Relaxed structures from a DFT study of these cases:
- the reaction Sn* + F* + CH3OH(g) → Sn(OCH3)* + HF(g) at a top Sn atom (originally bonded to 6 F) on SnF4(001)
- the reaction Sn(OCH3)* + 3 F* → Sn vacancy + SnF3(OCH3)(g) at a top Sn atom (originally bonded to 6 F) on SnF4(001)
- the reaction Sn* + 4 F* → Sn vacancy + SnF4(g) at a top Sn atom (originally bonded to 6 F) on SnF4(001)
- the reaction Sn* + 4 F* + CH3OH(g) → Sn vacancy + SnF3(OCH3)(g) + HF(g) at a top Sn atom (originally bonded to 6 F) on SnF4(001)
- the etch reaction SnF4(s) + CH3OH(g) → SnF3(OCH3)(g) + HF(g) of bulk SnF4 (I4/mmm)
- the reaction Sn* + F* + Si(CH3)3(OCH3)(g) → Sn(OCH3)* + SiF(CH3)3(g) at a top Sn atom (originally bonded to 6 F) on SnF4(001)
- the reaction Sn* + 4 F* + Si(CH3)3(OCH3)(g) → Sn vacancy + SnF3(OCH3)(g) + SiF(CH3)3(g) at a top Sn atom (originally bonded to 6 F) on SnF4(001)
- a top Sn atom (originally bonded to 6 F) carrying 1 OCH3 (the surface has 1 F fewer) on SnF4(001)

They can include metastable forms and reference structures, such as a clean host or a free molecule. Learned potentials proposed many of the starting structures, and made any amorphous part.

A slab (1 C, 119 F, 3 H, 1 O and 30 Sn atoms), relaxed in r2SCAN+rVV10 with the first 40 atoms held:
154
Lattice="12.8433 0 0 0.0001 12.8432 0 0 0 30" pbc="T T F"
F 6.421 -0.001 6
F 2.568 1.284 6
F 11.558 2.568 6
F 7.705 3.852 6
F 3.853 5.136 6
F 0 6.421 6
F 8.99 7.705 6
F 5.137 8.99 6
F 1.284 10.274 6
F 10.274 11.558 6
Sn 6.421 -0.001 7.871
F 4.495 0.642 7.851
F 10.916 0.641 7.852
Sn 2.568 1.284 7.872
F 0.641 1.926 7.852
F 7.064 1.926 7.851
Sn 11.558 2.568 7.872
F 3.21 3.21 7.852
F 9.632 3.211 7.852
Sn 7.705 3.852 7.872
F 5.779 4.495 7.852
F 12.201 4.494 7.852
Sn 3.852 5.137 7.872
F 1.926 5.779 7.852
F 8.348 5.779 7.852
Sn -0.001 6.421 7.871
F 4.495 7.063 7.851
F 10.916 7.063 7.852
Sn 8.99 7.705 7.872
F 0.642 8.347 7.852
F 7.063 8.348 7.852
Sn 5.137 8.989 7.872
F 3.21 9.632 7.852
F 9.633 9.632 7.852
Sn 1.284 10.274 7.872
F 5.779 10.916 7.852
F 12.201 10.916 7.852
Sn 10.274 11.558 7.872
F 1.927 12.2 7.852
F 8.348 12.2 7.852
F 0.001 0 9.813
F 6.421 0 9.761
F 2.569 1.284 9.761
F 8.984 1.283 9.822
F 5.14 2.563 9.822
F 11.557 2.568 9.761
F 1.282 3.852 9.812
F 7.705 3.851 9.761
F 3.852 5.136 9.761
F 10.274 5.136 9.814
F 0 6.421 9.761
F 6.42 6.421 9.811
F 2.569 7.705 9.81
F 8.99 7.706 9.761
F 5.137 8.991 9.761
F 11.559 8.99 9.81
F 1.285 10.274 9.761
F 7.705 10.28 9.818
F 3.857 11.562 9.823
F 10.273 11.559 9.761
Sn 0 -0.001 11.703
F 4.5 0.64 11.722
F 10.917 0.643 11.701
Sn 8.99 1.284 11.712
F 0.638 1.927 11.703
F 7.061 1.921 11.725
Sn 5.136 2.569 11.711
F 3.207 3.208 11.7
F 9.63 3.212 11.706
Sn 1.283 3.852 11.702
F 5.781 4.495 11.702
F 12.2 4.495 11.703
Sn 10.274 5.137 11.704
F 1.924 5.78 11.702
F 8.349 5.782 11.7
Sn 6.422 6.421 11.701
F 4.494 7.061 11.702
F 10.917 7.063 11.701
Sn 2.569 7.705 11.7
F 0.642 8.346 11.7
F 7.064 8.347 11.698
Sn 11.559 8.99 11.7
F 3.211 9.631 11.701
F 9.634 9.632 11.701
Sn 7.706 10.274 11.708
F 5.782 10.923 11.716
F 12.208 10.914 11.698
Sn 3.854 11.559 11.713
F 1.927 12.203 11.706
F 8.341 12.202 11.72
F 2.555 1.288 13.647
F 9.002 1.286 13.601
F 5.125 2.587 13.6
F 11.556 2.57 13.644
F 1.28 3.857 13.592
F 7.714 3.879 13.644
F 3.846 5.132 13.64
F 10.278 5.14 13.594
F 6.421 6.428 13.591
F 12.839 6.423 13.646
F 2.566 7.706 13.59
F 8.995 7.698 13.64
F 5.138 8.99 13.633
F 11.562 8.987 13.591
F 1.284 10.269 13.643
F 7.713 10.256 13.597
F 3.842 11.548 13.603
F 10.305 11.555 13.623
F -0.001 12.841 13.593
F 6.41 12.833 13.725
Sn 2.563 1.284 15.537
F 7.043 1.959 15.535
Sn 11.555 2.57 15.533
Sn 7.704 3.86 15.535
Sn 3.85 5.132 15.529
Sn 0 6.42 15.535
F 4.488 7.059 15.537
Sn 8.994 7.709 15.529
Sn 5.138 8.978 15.522
F 9.652 9.628 15.539
Sn 1.291 10.271 15.532
Sn 10.288 11.556 15.513
F 8.373 12.17 15.537
Sn 6.425 0.008 15.617
F 10.928 0.638 15.56
F 4.477 0.658 15.567
F 0.635 1.929 15.553
F 3.196 3.214 15.566
F 9.631 3.213 15.558
F 5.781 4.516 15.558
F 12.2 4.495 15.561
F 1.925 5.781 15.554
F 8.356 5.787 15.569
F 10.917 7.061 15.568
F 0.641 8.347 15.559
F 7.065 8.342 15.554
F 3.213 9.622 15.558
F 5.777 10.888 15.606
F 12.21 10.913 15.563
F 1.923 12.197 15.558
F 2.534 1.283 17.411
F 11.551 2.566 17.406
F 7.711 3.873 17.408
F 3.851 5.146 17.402
F 0.004 6.422 17.408
F 8.984 7.745 17.403
F 5.128 8.944 17.401
F 1.298 10.269 17.405
F 10.271 11.544 17.392
O 6.465 0.133 17.524
H 7.725 11.37 18.048
H 5.98 11.107 18.344
C 6.785 11.841 18.347
H 6.908 12.241 19.353

A slab (1 C, 119 F, 3 H, 1 O and 30 Sn atoms), relaxed in r2SCAN+rVV10 with the first 40 atoms held:
154
Lattice="12.8433 0 0 0.0001 12.8432 0 0 0 30" pbc="T T F"
F 6.421 -0.001 6
F 2.568 1.284 6
F 11.558 2.568 6
F 7.705 3.852 6
F 3.853 5.136 6
F 0 6.421 6
F 8.99 7.705 6
F 5.137 8.99 6
F 1.284 10.274 6
F 10.274 11.558 6
Sn 6.421 -0.001 7.871
F 4.495 0.642 7.851
F 10.916 0.641 7.852
Sn 2.568 1.284 7.872
F 0.641 1.926 7.852
F 7.064 1.926 7.851
Sn 11.558 2.568 7.872
F 3.21 3.21 7.852
F 9.632 3.211 7.852
Sn 7.705 3.852 7.872
F 5.779 4.495 7.852
F 12.201 4.494 7.852
Sn 3.852 5.137 7.872
F 1.926 5.779 7.852
F 8.348 5.779 7.852
Sn -0.001 6.421 7.871
F 4.495 7.063 7.851
F 10.916 7.063 7.852
Sn 8.99 7.705 7.872
F 0.642 8.347 7.852
F 7.063 8.348 7.852
Sn 5.137 8.989 7.872
F 3.21 9.632 7.852
F 9.633 9.632 7.852
Sn 1.284 10.274 7.872
F 5.779 10.916 7.852
F 12.201 10.916 7.852
Sn 10.274 11.558 7.872
F 1.927 12.2 7.852
F 8.348 12.2 7.852
F 6.42 0 9.761
F 2.571 1.283 9.762
F 8.99 1.282 9.841
F 5.139 2.558 9.806
F 11.559 2.565 9.761
F 7.704 3.85 9.761
F 1.285 3.859 9.809
F 3.855 5.136 9.761
F 10.272 5.135 9.814
F 6.424 6.423 9.811
F 12.84 6.423 9.761
F 2.566 7.701 9.811
F 8.992 7.708 9.761
F 5.136 8.992 9.761
F 11.557 8.997 9.81
F 1.281 10.276 9.762
F 7.707 10.275 9.833
F 3.859 11.567 9.807
F 10.276 11.558 9.761
F 12.837 12.834 9.805
Sn 0.001 0.001 11.694
F 4.523 0.633 11.732
F 10.912 0.627 11.723
Sn 8.99 1.281 11.733
F 0.632 1.932 11.681
F 7.06 1.912 11.724
Sn 5.138 2.57 11.695
F 3.213 3.215 11.692
F 9.638 3.209 11.707
Sn 1.284 3.853 11.699
F 5.785 4.495 11.691
F 12.201 4.496 11.702
Sn 10.273 5.134 11.705
F 1.927 5.78 11.704
F 8.349 5.78 11.707
Sn 6.421 6.422 11.701
F 4.495 7.065 11.703
F 10.908 7.063 11.699
Sn 2.568 7.706 11.701
F 0.638 8.345 11.698
F 7.058 8.347 11.703
Sn 11.556 8.987 11.699
F 3.221 9.627 11.683
F 9.635 9.644 11.721
Sn 7.705 10.275 11.724
F 5.785 10.93 11.717
F 12.173 10.925 11.732
Sn 3.853 11.556 11.696
F 1.929 12.202 11.688
F 8.349 12.199 11.711
F 0.008 0.013 13.581
F 2.538 1.313 13.6
F 9.011 1.334 13.622
F 5.143 2.59 13.582
F 1.286 3.858 13.589
F 7.713 3.855 13.649
F 10.276 5.131 13.596
F 6.42 6.419 13.591
F 12.829 6.417 13.649
F 2.564 7.704 13.59
F 11.539 8.975 13.587
F 7.684 10.219 13.612
F 1.317 10.257 13.599
F 3.857 11.543 13.584
F 11.592 2.56 13.657
F 3.868 5.148 13.65
F 8.98 7.704 13.67
F 5.112 9.003 13.674
F 10.04 11.64 13.774
F 6.662 12.764 13.773
F 4.531 0.583 15.349
F 12.141 10.884 15.351
Sn 2.633 1.271 15.487
Sn 11.604 2.562 15.544
F 3.279 3.199 15.539
Sn 7.723 3.854 15.537
Sn 3.86 5.143 15.539
Sn 12.838 6.435 15.538
F 0.675 8.346 15.542
Sn 1.232 10.303 15.487
F 1.883 12.227 15.506
F 11.087 0.6 15.623
F 0.713 1.993 15.606
F 6.923 1.99 15.608
F 9.634 3.13 15.563
F 12.163 4.512 15.578
F 5.82 4.578 15.589
F 1.911 5.744 15.556
F 8.409 5.759 15.582
F 4.429 7.091 15.578
F 10.92 7.125 15.574
Sn 8.968 7.718 15.558
F 7.008 8.261 15.593
Sn 5.107 9.007 15.562
F 3.191 9.702 15.591
F 9.478 9.683 15.608
F 5.914 10.873 15.612
Sn 10.222 11.586 15.657
Sn 6.487 12.833 15.656
O 8.468 12.548 16.251
F 2.71 1.231 17.358
F 11.542 2.565 17.421
F 7.762 3.812 17.414
F 3.846 5.124 17.411
F 0.001 6.435 17.41
F 8.978 7.7 17.431
F 5.101 9 17.435
F 1.154 10.342 17.357
F 5.97 0.04 17.47
F 10.658 11.3 17.471
C 8.688 0.367 17.575
H 9.731 0.656 17.648
H 8.062 1.252 17.627
H 8.429 12.51 18.361

A slab (1 C, 119 F, 3 H, 1 O and 30 Sn atoms), relaxed in r2SCAN+rVV10 with the first 40 atoms held:
154
Lattice="12.8433 0 0 0.0001 12.8432 0 0 0 30" pbc="T T F"
F 6.421 -0.001 6
F 2.568 1.284 6
F 11.558 2.568 6
F 7.705 3.852 6
F 3.853 5.136 6
F 0 6.421 6
F 8.99 7.705 6
F 5.137 8.99 6
F 1.284 10.274 6
F 10.274 11.558 6
Sn 6.421 -0.001 7.871
F 4.495 0.642 7.851
F 10.916 0.641 7.852
Sn 2.568 1.284 7.872
F 0.641 1.926 7.852
F 7.064 1.926 7.851
Sn 11.558 2.568 7.872
F 3.21 3.21 7.852
F 9.632 3.211 7.852
Sn 7.705 3.852 7.872
F 5.779 4.495 7.852
F 12.201 4.494 7.852
Sn 3.852 5.137 7.872
F 1.926 5.779 7.852
F 8.348 5.779 7.852
Sn -0.001 6.421 7.871
F 4.495 7.063 7.851
F 10.916 7.063 7.852
Sn 8.99 7.705 7.872
F 0.642 8.347 7.852
F 7.063 8.348 7.852
Sn 5.137 8.989 7.872
F 3.21 9.632 7.852
F 9.633 9.632 7.852
Sn 1.284 10.274 7.872
F 5.779 10.916 7.852
F 12.201 10.916 7.852
Sn 10.274 11.558 7.872
F 1.927 12.2 7.852
F 8.348 12.2 7.852
F 0.001 0 9.814
F 6.421 0 9.761
F 2.569 1.284 9.761
F 8.984 1.282 9.82
F 5.141 2.563 9.821
F 11.557 2.568 9.761
F 1.282 3.852 9.813
F 7.705 3.851 9.761
F 3.852 5.136 9.761
F 10.275 5.136 9.814
F 0 6.421 9.761
F 6.42 6.42 9.81
F 2.57 7.704 9.811
F 8.99 7.706 9.761
F 5.137 8.991 9.761
F 11.559 8.989 9.812
F 1.286 10.274 9.761
F 7.705 10.28 9.817
F 3.856 11.561 9.823
F 10.273 11.559 9.761
Sn 0 -0.001 11.704
F 4.498 0.64 11.72
F 10.918 0.642 11.7
Sn 8.99 1.284 11.71
F 0.639 1.926 11.704
F 7.061 1.921 11.724
Sn 5.136 2.568 11.71
F 3.208 3.209 11.7
F 9.631 3.211 11.704
Sn 1.283 3.852 11.703
F 5.78 4.495 11.702
F 12.2 4.495 11.704
Sn 10.274 5.137 11.704
F 1.924 5.779 11.703
F 8.349 5.783 11.699
Sn 6.422 6.421 11.7
F 4.494 7.06 11.702
F 10.919 7.063 11.701
Sn 2.569 7.705 11.701
F 0.642 8.346 11.701
F 7.063 8.347 11.697
Sn 11.56 8.99 11.702
F 3.21 9.631 11.702
F 9.634 9.631 11.701
Sn 7.706 10.273 11.707
F 5.782 10.922 11.714
F 12.21 10.913 11.697
Sn 3.854 11.558 11.713
F 1.927 12.202 11.706
F 8.343 12.202 11.721
F 2.555 1.29 13.648
F 9.003 1.286 13.599
F 5.124 2.587 13.599
F 11.56 2.569 13.644
F 1.282 3.857 13.594
F 7.714 3.882 13.641
F 3.845 5.132 13.643
F 10.279 5.14 13.594
F 6.421 6.428 13.591
F 12.842 6.424 13.649
F 2.567 7.706 13.591
F 8.996 7.697 13.64
F 5.138 8.991 13.633
F 11.563 8.986 13.592
F 1.28 10.268 13.647
F 7.712 10.255 13.596
F 3.841 11.547 13.602
F 10.313 11.55 13.623
F 0 12.84 13.594
F 6.404 12.832 13.716
Sn 2.564 1.283 15.538
F 7.039 1.96 15.522
Sn 11.555 2.568 15.534
Sn 7.705 3.859 15.532
Sn 3.851 5.132 15.532
Sn 0.001 6.419 15.538
F 4.485 7.06 15.539
Sn 8.995 7.708 15.529
Sn 5.139 8.978 15.523
F 9.647 9.628 15.542
Sn 1.291 10.27 15.536
Sn 10.287 11.556 15.514
F 8.374 12.171 15.517
Sn 6.428 0.009 15.608
F 4.475 0.648 15.567
F 10.932 0.636 15.559
F 0.638 1.934 15.558
F 3.204 3.212 15.571
F 9.63 3.208 15.553
F 5.783 4.519 15.558
F 12.196 4.496 15.561
F 1.925 5.777 15.559
F 8.36 5.784 15.569
F 10.919 7.064 15.568
F 0.645 8.345 15.566
F 7.064 8.337 15.552
F 3.215 9.626 15.558
F 5.782 10.888 15.607
F 12.208 10.907 15.576
F 1.916 12.199 15.558
F 2.538 1.279 17.413
F 11.548 2.566 17.407
F 7.712 3.864 17.405
F 3.854 5.147 17.405
F 0.002 6.419 17.411
F 8.983 7.741 17.403
F 5.13 8.945 17.401
F 1.307 10.269 17.41
F 10.256 11.547 17.392
O 6.495 0.147 17.513
H 7.631 11.29 18.024
C 6.742 11.842 18.341
H 5.879 11.176 18.366
H 6.924 12.24 19.339

A slab (1 C, 119 F, 3 H, 1 O and 30 Sn atoms), relaxed in r2SCAN+rVV10 with the first 40 atoms held:
154
Lattice="12.8433 0 0 0.0001 12.8432 0 0 0 30" pbc="T T F"
F 6.421 -0.001 6
F 2.568 1.284 6
F 11.558 2.568 6
F 7.705 3.852 6
F 3.853 5.136 6
F 0 6.421 6
F 8.99 7.705 6
F 5.137 8.99 6
F 1.284 10.274 6
F 10.274 11.558 6
Sn 6.421 -0.001 7.871
F 4.495 0.642 7.851
F 10.916 0.641 7.852
Sn 2.568 1.284 7.872
F 0.641 1.926 7.852
F 7.064 1.926 7.851
Sn 11.558 2.568 7.872
F 3.21 3.21 7.852
F 9.632 3.211 7.852
Sn 7.705 3.852 7.872
F 5.779 4.495 7.852
F 12.201 4.494 7.852
Sn 3.852 5.137 7.872
F 1.926 5.779 7.852
F 8.348 5.779 7.852
Sn -0.001 6.421 7.871
F 4.495 7.063 7.851
F 10.916 7.063 7.852
Sn 8.99 7.705 7.872
F 0.642 8.347 7.852
F 7.063 8.348 7.852
Sn 5.137 8.989 7.872
F 3.21 9.632 7.852
F 9.633 9.632 7.852
Sn 1.284 10.274 7.872
F 5.779 10.916 7.852
F 12.201 10.916 7.852
Sn 10.274 11.558 7.872
F 1.927 12.2 7.852
F 8.348 12.2 7.852
F 6.42 0 9.76
F 2.571 1.282 9.762
F 8.99 1.283 9.842
F 5.139 2.557 9.807
F 11.559 2.565 9.761
F 7.703 3.85 9.761
F 1.285 3.858 9.81
F 3.855 5.135 9.761
F 10.272 5.133 9.815
F 6.423 6.423 9.811
F 12.84 6.423 9.761
F 2.565 7.701 9.811
F 8.992 7.707 9.761
F 5.136 8.992 9.761
F 11.558 8.997 9.81
F 1.281 10.276 9.762
F 7.706 10.275 9.832
F 3.859 11.567 9.807
F 10.275 11.557 9.761
F 12.837 12.833 9.806
Sn 0.001 0.001 11.694
F 4.523 0.632 11.733
F 10.913 0.627 11.723
Sn 8.99 1.28 11.733
F 0.633 1.931 11.682
F 7.06 1.912 11.725
Sn 5.138 2.57 11.696
F 3.213 3.215 11.693
F 9.638 3.208 11.709
Sn 1.284 3.852 11.7
F 5.785 4.494 11.691
F 12.201 4.495 11.703
Sn 10.273 5.134 11.705
F 1.926 5.779 11.704
F 8.348 5.78 11.707
Sn 6.421 6.422 11.701
F 4.494 7.065 11.703
F 10.908 7.062 11.698
Sn 2.567 7.705 11.701
F 0.638 8.344 11.698
F 7.058 8.346 11.702
Sn 11.556 8.987 11.699
F 3.221 9.626 11.683
F 9.634 9.643 11.719
Sn 7.705 10.274 11.723
F 5.784 10.93 11.716
F 12.173 10.924 11.732
Sn 3.853 11.555 11.696
F 1.929 12.202 11.689
F 8.349 12.199 11.71
F 0.007 0.011 13.581
F 2.536 1.313 13.602
F 9.012 1.332 13.623
F 5.143 2.589 13.583
F 1.285 3.858 13.59
F 10.277 5.131 13.596
F 6.42 6.418 13.591
F 2.563 7.703 13.59
F 11.539 8.974 13.587
F 7.684 10.22 13.61
F 1.318 10.258 13.6
F 3.858 11.542 13.584
F 11.593 2.56 13.659
F 7.712 3.855 13.654
F 3.868 5.148 13.652
F 12.826 6.416 13.652
F 8.982 7.705 13.671
F 5.111 9.001 13.674
F 10.042 11.64 13.775
F 6.662 12.768 13.773
F 4.529 0.58 15.349
F 12.14 10.88 15.352
Sn 2.633 1.271 15.49
Sn 11.604 2.563 15.546
F 3.283 3.198 15.542
Sn 7.722 3.854 15.541
Sn 3.859 5.144 15.541
Sn 12.838 6.435 15.54
F 0.679 8.345 15.541
Sn 1.232 10.303 15.488
F 1.88 12.228 15.509
F 11.091 0.599 15.625
F 0.714 1.995 15.611
F 6.918 1.992 15.615
F 9.632 3.125 15.565
F 12.158 4.514 15.581
F 5.821 4.583 15.593
F 1.909 5.739 15.557
F 8.415 5.757 15.585
F 4.422 7.094 15.581
F 10.921 7.13 15.58
Sn 8.968 7.719 15.559
F 7.006 8.256 15.592
Sn 5.107 9.008 15.562
F 3.193 9.707 15.593
F 9.473 9.686 15.61
F 5.919 10.871 15.609
Sn 10.222 11.587 15.658
Sn 6.486 12.833 15.656
O 8.468 12.551 16.25
F 2.713 1.229 17.36
F 11.54 2.565 17.423
F 7.763 3.812 17.419
F 3.845 5.126 17.414
F 0.004 6.437 17.412
F 8.975 7.706 17.433
F 5.103 9.005 17.435
F 1.154 10.34 17.358
F 5.968 0.032 17.47
F 10.657 11.301 17.471
C 8.688 0.362 17.578
H 9.725 0.674 17.642
H 8.042 1.231 17.646
H 8.455 12.49 18.359

A molecule (1 C, 3 F, 3 H, 1 O and 1 Sn atoms), relaxed in r2SCAN+rVV10:
9
pbc="F F F"
Sn 1.05 -0.815 -0.387
F 2.237 0.644 -0.638
F 1.399 -2.106 -1.719
F 1.507 -1.581 1.287
O -0.794 -0.264 -0.489
C -1.244 0.822 0.335
H -1.196 0.568 1.396
H -0.674 1.735 0.152
H -2.284 0.997 0.063
